Relaxed structures from a DFT study of a vacancy of Ga next to a vacancy of O in Ga2O3 (C2/m)

They can include metastable forms and reference structures, such as a clean host or a free molecule. Learned potentials proposed many of the starting structures, and made any amorphous part.

A periodic cell (Ga67O101, charge -1), relaxed in r2SCAN:
168
Lattice="-3.3555 -4.5596 -11.2827 -1.3864 -12.1589 5.6413 -10.8701 6.0794 -5.6413" pbc="T T T"
Ga -13.511 1.523 -15.258
O -13.11 -4.58 -13.51
O -13.112 -1.495 -13.501
O -13.087 1.545 -13.479
Ga -10.194 -0.123 -12.946
O -9.088 -1.537 -12.711
Ga -13.292 -3.04 -12.358
Ga -13.404 -6.081 -12.325
Ga -13.416 0.013 -12.315
O -11.519 -6.093 -11.653
O -11.531 0.003 -11.654
O -5.365 -4.573 -11.621
O -11.604 -3.038 -11.526
O -13.578 -7.613 -10.919
O -7.424 -6.099 -10.918
O -13.618 -4.623 -10.944
O -7.388 -3.016 -10.837
Ga -11.688 -4.511 -10.275
Ga -11.698 -1.577 -10.27
Ga -11.66 -10.67 -10.235
Ga -11.665 -7.602 -10.244
Ga -5.546 -6.093 -10.238
Ga -5.557 -3.077 -10.168
Ga -11.685 1.5 -10.249
O -9.75 -7.655 -9.89
O -3.645 -6.069 -9.921
O -9.767 -4.587 -9.923
O -9.766 -1.508 -9.928
O -9.757 1.52 -9.932
Ga -8.814 -3.049 -9.659
Ga -8.784 -9.204 -9.606
Ga -8.789 -6.106 -9.641
Ga -8.788 -0.007 -9.621
O -12.082 -12.168 -9.075
O -12.009 -9.141 -9.085
O -5.897 -7.608 -9.09
O -11.991 -6.085 -9.097
O -5.851 -1.464 -9.075
O -12.017 -0.015 -9.094
O -12.01 3.019 -9.086
O -5.899 -4.583 -9.049
O -12.045 -3.042 -9.018
O -8.325 -6.073 -7.861
O -8.335 -3.039 -7.869
O -8.271 0.005 -7.867
O -8.245 -12.162 -7.823
O -8.315 -9.15 -7.816
Ga -5.397 -10.626 -7.295
Ga -11.576 -9.171 -7.305
Ga -5.364 -7.574 -7.346
Ga -11.561 -6.095 -7.32
Ga -5.439 -4.501 -7.276
Ga -11.553 -3.052 -7.277
Ga -5.429 -1.366 -7.277
Ga -11.564 -0.004 -7.319
Ga -11.555 3.013 -7.311
O -4.475 -12.178 -6.982
O -10.593 -10.703 -7.009
O -4.428 -9.106 -6.972
O -10.577 -7.636 -7.01
O -4.454 -6.03 -7.013
O -10.565 -4.581 -6.994
O -4.477 -2.959 -7.028
O -10.567 -1.518 -7.008
O -10.541 1.505 -7.041
O -10.568 4.543 -7.039
Ga -8.621 -13.707 -6.676
Ga -8.701 -10.667 -6.68
Ga -8.68 -7.576 -6.735
Ga -8.663 -4.541 -6.7
Ga -2.569 -3.014 -6.669
Ga -8.665 -1.522 -6.713
Ga -8.587 1.519 -6.716
O -6.762 -7.545 -6.08
O -6.733 -13.729 -6.043
O -12.911 -9.127 -6.006
O -12.888 -6.097 -6.01
O -6.788 -4.531 -5.987
O -6.802 -1.5 -6.01
O -6.719 -10.629 -5.874
O -6.75 1.527 -5.927
O -2.76 -7.532 -5.277
O -8.825 -6.094 -5.275
O -2.724 -4.528 -5.278
O -8.843 -3.038 -5.281
O -2.704 -1.51 -5.276
O -8.883 0.004 -5.308
O -8.877 3.042 -5.314
O -8.746 -12.097 -5.21
O -8.769 -9.162 -5.231
Ga -6.846 -12.317 -4.772
Ga -6.863 -8.934 -4.792
Ga -13.087 -7.61 -4.604
Ga -6.963 -6.009 -4.559
Ga -6.942 -2.985 -4.582
Ga -7.062 0.024 -4.589
Ga -7.049 3.03 -4.593
O -5.032 -15.194 -4.268
O -11.161 -7.603 -4.283
O -5.06 -6.019 -4.266
O -11.212 -4.558 -4.27
O -5.031 -2.933 -4.257
O -11.191 -1.533 -4.262
O -5.111 0.151 -4.262
O -11.18 1.521 -4.278
O -5.064 -12.141 -4.206
O -5.073 -9.102 -4.211
Ga -4.032 -13.678 -3.976
Ga -4.035 -10.618 -3.998
Ga -10.176 -9.112 -3.983
Ga -4.058 -7.541 -3.977
Ga -10.205 -6.062 -3.996
Ga -4.064 -4.478 -3.981
Ga -10.193 -3.054 -3.989
Ga -4.047 -1.349 -3.982
Ga -10.206 -0.009 -3.995
Ga -10.189 3.039 -3.99
O -7.251 -7.618 -3.454
O -7.3 -4.513 -3.418
O -7.344 -1.495 -3.429
O -7.278 1.53 -3.396
Ga -5.58 1.506 -2.619
O -3.454 -10.633 -2.288
O -3.554 -13.679 -2.217
O -9.662 -9.121 -2.228
O -3.588 -7.576 -2.212
O -9.701 -6.08 -2.228
O -3.614 -4.559 -2.204
O -9.745 -3.049 -2.206
O -3.515 -1.52 -2.228
O -3.71 1.498 -2.157
Ga -6.807 -7.712 -1.65
Ga -6.825 -1.415 -1.662
Ga -6.807 -4.546 -1.646
O -5.871 -6.112 -1.384
O -11.956 -4.591 -1.377
O -5.849 -2.996 -1.376
O -5.738 0.013 -1.428
O -5.792 -12.064 -1.299
O -5.795 -9.184 -1.296
Ga -3.876 -12.131 -1.107
Ga -3.877 -9.136 -1.111
Ga -10.045 -7.596 -1.068
Ga -3.936 -3.024 -1.08
Ga -3.964 -6.087 -1.03
Ga -10.041 -4.572 -1.045
Ga -3.873 -0.029 -1.019
O -2.031 -9.105 -0.353
O -8.176 -7.607 -0.371
O -2.04 -6.077 -0.369
O -8.154 -4.566 -0.353
O -2.034 -3.056 -0.375
Ga -6.148 -10.628 -0.062
O -4.132 -10.638 0.202
O -4.092 -7.596 0.38
O -10.215 -6.082 0.352
O -4.103 -4.579 0.363
Ga -2.324 -10.649 1.035
Ga -2.226 -7.604 1.037
Ga -2.213 -4.571 1.022
O -6.485 -9.262 1.393
O -6.398 -6.185 1.411
Ga -5.419 -7.768 1.686
O -2.557 -12.171 2.198
O -2.583 -9.128 2.19
O -2.539 -6.073 2.227
Ga -2.041 -9.153 3.919
Ga -2.088 -12.182 3.967
